Relaxed surfaces of Na2Se2O7 (P-1)

Miller indices refer to the conventional cell with roughly a = 5.8 Å, b = 7.3 Å, c = 8.5 Å, alpha = 79.2°, beta = 84.1°, gamma = 72.4°. A slab's termination, or an adsorbate's site, needn't be the most stable one. Unless it was free, the lattice is the bulk crystal's, which may come from another functional.

A (001) slab (8 Na, 28 O and 8 Se atoms), relaxed in r2SCAN:
44
Lattice="5.6922 0 0 2.1834 6.866 0 0 0 30.3813" pbc="T T F"
O 5.629 3.25 7.534
O 3.266 1.834 7.564
Se 4.766 2.012 8.103
O 5.584 0.617 8.294
Na 6.8 5.125 8.263
O 2.971 4.725 9.586
O 4.555 2.485 9.892
Na 1.477 0.155 9.982
O 5.778 5.852 10.207
O 1.888 2.429 10.48
Se 3.183 3.403 10.509
O 5.432 0.303 11.734
Se 6.38 6.124 11.692
O 3.79 3.711 11.981
Na 5.874 2.586 12.134
O 2.746 0.083 12.32
O 6.644 4.795 12.573
O 1.776 2.068 13.754
Se 2.424 0.61 14.038
Na 2.805 4.213 14.066
O 3.545 6.385 14.574
O 3.864 0.619 14.749
O 4.4 3.475 15.632
O 6.902 4.575 15.807
Se 5.84 3.484 16.344
Na 7.641 6.747 16.315
O 0.795 2.026 16.627
O 3.803 6.165 17.808
O 5.518 4.011 18.062
Na 2.39 1.508 18.247
O 4.473 0.383 18.4
O 2.831 3.791 18.647
Se 4.067 4.835 18.69
Se 5.081 0.69 19.872
O 0.683 1.664 19.902
O 4.668 5.107 20.174
Na 6.786 3.939 20.4
O 3.708 1.609 20.49
O 7.475 6.234 20.796
O 2.679 3.476 22.087
Na 3.647 5.834 22.119
Se 3.497 2.081 22.278
O 2.634 0.843 22.847
O 4.998 2.259 22.817

A (011) slab (8 Na, 28 O and 8 Se atoms), relaxed in r2SCAN:
44
Lattice="5.6922 0 0 1.3264 9.8882 0 0 0 25.4197" pbc="T T F"
O 1.365 7.01 7.256
O 2.463 4.535 7.759
O 3.539 9.685 7.817
Na 5.078 7.993 8.206
Se 2.058 5.998 8.307
O 5.602 1.146 8.388
Na 4.077 2.936 8.405
Se 1.396 0.721 8.853
O 3.228 6.673 9.213
O 6.264 5.807 9.339
O 2.301 1.902 9.5
O 5.083 3.608 10.349
O 5.524 8.749 10.344
O 2.477 9.474 10.254
Se 6.076 4.798 10.823
O 1.881 4.373 11.233
Se 6.721 9.299 11.287
Na 3.746 7.458 11.377
Na 3.281 2.507 11.599
O 5.356 5.838 11.838
O 5.056 0.844 11.957
O 1.673 8.2 12.289
O 2.225 1.012 13.13
O 4.535 8.367 13.463
O 4.235 3.374 13.581
Na 6.31 6.704 13.82
Na 5.845 1.754 14.043
Se 4.196 9.801 14.133
O 2.018 4.838 14.187
Se 3.515 4.413 14.597
O 4.066 0.463 15.075
O 4.508 5.604 15.071
O 2.748 9.626 15.165
O 1.598 7.309 15.92
O 3.327 3.405 16.08
O 0.67 2.539 16.206
Se 2.502 8.49 16.566
Na 5.514 6.276 17.015
O 3.988 8.066 17.032
Se 1.841 3.213 17.113
Na 4.512 1.219 17.214
O 1.686 9.415 17.602
O 1.436 4.677 17.661
O 2.534 2.202 18.163

A (101) slab (12 Na, 42 O and 12 Se atoms), relaxed in r2SCAN:
66
Lattice="7.2048 0 0 -0.165 9.6293 0 0 0 28.6869" pbc="T T F"
O 5.538 5.083 7.35
O 2.957 2.405 7.503
O 2.877 5.573 7.622
Na 0.622 5.31 7.698
Se 4.3 5.369 8.346
Se 3.526 2.29 8.994
O 4.878 1.41 9.215
O 2.5 8.717 9.398
O 4.134 3.953 9.457
O 4.643 6.448 9.519
O 0.177 4.259 9.743
Na 7.141 1.929 9.768
O 0.816 6.707 9.85
Na 4.761 8.771 9.92
O -0.107 9.216 9.926
O 2.39 2.036 10.131
Se 1.246 8.427 10.358
Se 0.591 5.303 10.916
O 2 4.965 11.637
Na 4.312 5.295 11.599
O 1.531 8.33 11.937
O 6.61 5.633 11.967
O -0.017 2.218 12.091
O 4.612 9.195 12.195
Na 2.305 2.628 12.336
O 4.611 2.961 12.36
Se 5.994 2.6 13.116
Se 5.073 9.117 13.732
O 4.251 5.892 13.891
O 6.426 8.295 14.041
O 5.702 1.196 14.181
O 6.418 3.616 14.304
Na 1.521 8.776 14.263
O 1.877 1.499 14.383
Na 6.609 5.969 14.424
O 2.594 3.92 14.506
O 1.704 6.45 14.645
O 3.879 8.852 14.796
Se 3.057 5.627 14.955
Se 2.301 2.516 15.571
O 3.684 2.154 16.327
Na 5.99 2.488 16.351
O 3.518 5.549 16.492
O 1.108 2.898 16.596
O 1.521 9.111 16.72
O 6.6 6.415 16.75
O 6.295 0.15 17.049
Na 3.818 9.45 17.088
Se 0.334 9.442 17.771
Se 6.885 6.318 18.329
O 5.905 3.079 18.556
O 1.033 5.528 18.761
Na 3.369 5.973 18.767
O 0.109 8.037 18.837
O 0.914 0.857 18.944
Na 1.154 3.187 18.919
O 4.161 1.162 19.23
O 3.487 8.297 19.168
O 5.63 6.028 19.289
O 3.418 3.706 19.472
Se 4.769 2.825 19.693
Se 3.83 9.376 20.34
Na 0.304 9.434 20.989
O 5.253 9.172 21.065
O 5.339 2.71 21.183
O 2.757 0.032 21.337

A (012) slab (12 Na, 42 O and 12 Se atoms), relaxed in r2SCAN with the first 30 atoms held:
66
Lattice="5.6922 0 0 -2.1823 14.848 0 0 0 27.6985" pbc="T T F"
Na 3.752 11.921 11.578
O 0.058 0.844 11.808
Se 1.479 4.587 11.8
O 2.554 5.786 11.92
O -0.839 7.96 11.979
Se 0.236 9.159 12.099
O 1.657 12.903 12.091
Na 3.656 1.825 12.321
O -0.39 10.55 12.648
O 1.678 8.775 12.69
O -1.159 13.509 13.137
Se 0.677 0.241 13.18
O 1.192 4.15 13.546
Na 3.254 7.295 13.597
O 1.858 1.131 13.84
O 4.223 3.487 13.859
Na 0.645 12.17 14.101
O 4.889 0.467 14.152
Se -0.288 4.376 14.518
O -0.635 5.956 14.562
O 2.22 10.69 15.009
O 4.289 8.915 15.051
Na 2.425 2.792 15.378
O 2.241 6.563 15.608
Se 3.663 10.306 15.599
O -0.954 11.505 15.719
O 1.344 13.679 15.779
Se 4.602 0.03 15.899
O 0.331 3.774 15.89
Na 0.147 7.544 16.12
O 3.686 12.985 7.356
O 1.128 13.931 7.485
Na -0.07 11.888 7.868
O 1.416 10.09 8.035
Se 2.648 14.018 8.017
O 5.392 0.661 8.29
O 2.363 7.851 9.294
Se 1.987 9.425 9.395
O 2.511 13.314 9.729
Na 1.165 1.412 9.852
O -0.151 12.681 10.064
O 3.102 10.302 10.161
Na 4.069 6.679 10.355
O 0.459 9.521 10.352
Se 1.066 13.52 10.72
O 2.914 0.265 10.788
O 2.117 3.216 11.202
O 0.035 4.943 11.181
O 3.963 1.401 16.496
O -1.828 14.523 16.517
O 3.167 4.352 16.91
Se 2.833 5.946 16.979
O 3.44 9.945 17.347
Na -0.171 12.786 17.344
O 0.796 9.163 17.537
O 4.05 6.784 17.635
Na 4.916 3.206 17.847
O 1.388 6.152 17.97
Se 1.911 10.04 18.304
O 1.535 11.614 18.405
O 0.689 3.957 19.408
Se 1.25 5.448 19.681
O 2.482 9.376 19.664
Na 3.969 7.577 19.83
O 2.771 5.534 20.213
O 0.213 6.481 20.342
